Relaxed structures: Al0.4375Ga0.5625As0.75P0.25/Ge on AlAs0.75P0.25(110)

Each layer is strained to the substrate's lattice, and an alloy is one quasirandom cell.

Bulk Al0.4375Ga0.5625As0.75P0.25, strained in its (110) plane (7 Al, 12 As, 9 Ga and 4 P atoms), relaxed in r2SCAN+rVV10:
32
Lattice="7.9408 0 0 0 11.23 0 0 0 7.9194" pbc="T T T"
Al 4.026 0.013 1.032
As 1.992 4.199 1
As 5.947 4.2 0.997
Al 3.977 5.625 0.99
Ga 7.931 5.612 0.995
As 1.995 9.842 0.997
P 5.947 9.835 0.995
Ga 7.886 11.205 0.991
P 3.999 1.393 2.977
As 7.923 1.396 2.978
Al 2.033 2.746 2.971
Ga 5.921 2.806 3.013
As 3.994 7.034 2.977
As 7.916 7.03 2.978
Al 1.981 8.411 2.978
Al 5.958 8.493 2.971
Al 4.019 0.005 4.908
As 1.989 4.2 4.939
P 5.948 4.199 4.943
Ga 7.887 5.576 4.943
As 1.993 9.845 4.942
P 5.947 9.836 4.945
Ga 7.892 11.196 4.949
Ga 4.02 5.586 4.951
As 3.993 1.39 6.923
As 7.918 1.395 6.922
Ga 1.987 2.787 6.927
Ga 5.953 2.841 6.887
As 3.989 7.033 6.922
As 7.919 7.029 6.92
Al 1.987 8.426 6.92
Ga 5.95 8.497 6.928

A superlattice of the two layers (14 Al, 24 As, 18 Ga, 64 Ge and 8 P atoms), relaxed in r2SCAN:
128
Lattice="7.9408 0 0 0 11.23 0 0 0 31.8735" pbc="T T T"
As 1.988 4.137 1.024
As 5.952 4.148 1.019
Al 3.97 5.573 0.987
Ga 7.938 5.579 0.966
As 1.988 9.792 1.021
P 5.952 9.78 1.024
Al 4.027 11.192 1.041
Ga 7.883 11.173 0.955
P 3.999 1.31 3.005
As 7.921 1.307 2.988
Al 2.031 2.649 2.978
Ga 5.922 2.718 3.021
As 3.998 6.95 2.995
As 7.914 6.941 2.992
Al 1.979 8.313 2.977
Al 5.961 8.406 2.982
As 1.989 4.122 4.933
P 5.949 4.12 4.944
As 1.993 9.765 4.93
P 5.948 9.757 4.946
Al 4.019 11.151 4.924
Ga 4.022 5.506 4.963
Ga 7.886 5.497 4.954
Ga 7.89 11.116 4.957
As 3.992 1.311 6.931
As 7.919 1.315 6.929
Ga 1.987 2.707 6.921
Ga 5.954 2.759 6.884
As 3.989 6.956 6.93
As 7.922 6.951 6.927
Al 1.988 8.349 6.911
Ga 5.952 8.417 6.924
As 1.993 4.12 8.91
As 5.946 4.122 8.908
Al 3.977 5.547 8.914
Ga 7.931 5.533 8.919
As 1.995 9.762 8.905
P 5.946 9.758 8.9
Ga 7.885 11.123 8.916
Al 4.024 11.161 8.951
P 3.997 1.311 10.892
As 7.924 1.316 10.901
Al 2.034 2.662 10.873
Ga 5.918 2.72 10.916
As 3.994 6.957 10.901
As 7.917 6.953 10.901
Al 1.982 8.332 10.884
Al 5.958 8.413 10.865
As 1.992 4.111 12.83
P 5.946 4.105 12.838
Ga 7.888 5.47 12.848
As 1.995 9.765 12.842
P 5.946 9.756 12.82
Al 4.019 11.148 12.819
Ga 4.021 5.488 12.862
Ga 7.889 11.112 12.873
As 3.985 1.361 14.808
As 7.924 1.364 14.825
Ga 5.952 2.827 14.836
As 3.99 6.966 14.815
As 7.918 6.962 14.8
Al 1.984 8.366 14.834
Ga 5.953 8.443 14.812
Ga 1.987 2.776 14.87
Ge 1.983 4.24 16.811
Ge 5.957 4.243 16.812
Ge 1.983 9.842 16.8
Ge 5.957 9.855 16.801
Ge 0.001 0.033 16.882
Ge 3.968 0.03 16.871
Ge 3.974 5.649 16.882
Ge 7.936 5.654 16.877
Ge 0.001 1.494 18.842
Ge 3.969 1.493 18.834
Ge 5.956 2.902 18.848
Ge 0.005 7.114 18.841
Ge 3.965 7.112 18.842
Ge 5.955 8.517 18.843
Ge 1.985 2.909 18.854
Ge 1.985 8.532 18.854
Ge 0 0.087 20.844
Ge 3.97 0.089 20.84
Ge 0 5.703 20.842
Ge 3.97 5.703 20.843
Ge 1.986 4.291 20.862
Ge 5.955 4.291 20.854
Ge 1.986 9.908 20.863
Ge 5.955 9.905 20.854
Ge 3.972 1.483 22.849
Ge 7.94 1.483 22.849
Ge 0 7.1 22.849
Ge 3.971 7.099 22.848
Ge 1.985 2.893 22.863
Ge 5.956 2.895 22.859
Ge 1.986 8.51 22.863
Ge 5.955 8.512 22.864
Ge 0 0.087 24.853
Ge 3.971 0.089 24.857
Ge 1.986 4.291 24.867
Ge 5.955 4.29 24.864
Ge 0 5.701 24.852
Ge 3.971 5.702 24.85
Ge 1.986 9.907 24.867
Ge 5.955 9.905 24.876
Ge 0 1.488 26.852
Ge 3.971 1.486 26.862
Ge 1.986 2.901 26.878
Ge 5.956 2.899 26.874
Ge 0.001 7.098 26.856
Ge 3.97 7.095 26.853
Ge 1.986 8.509 26.871
Ge 5.955 8.506 26.888
Ge 0 0.096 28.851
Ge 3.971 0.099 28.869
Ge 1.985 4.305 28.887
Ge 5.956 4.308 28.877
Ge 3.973 5.723 28.867
Ge 7.938 5.722 28.869
Ge 1.985 9.917 28.87
Ge 5.956 9.918 28.896
Ge 1.99 2.816 30.834
Ge 5.95 2.827 30.825
Ge 1.991 8.461 30.834
Ge 3.977 1.408 30.923
Ge 7.933 1.417 30.892
Ge 3.973 7.053 30.91
Ge 7.938 7.06 30.912
Ge 5.949 8.485 30.892
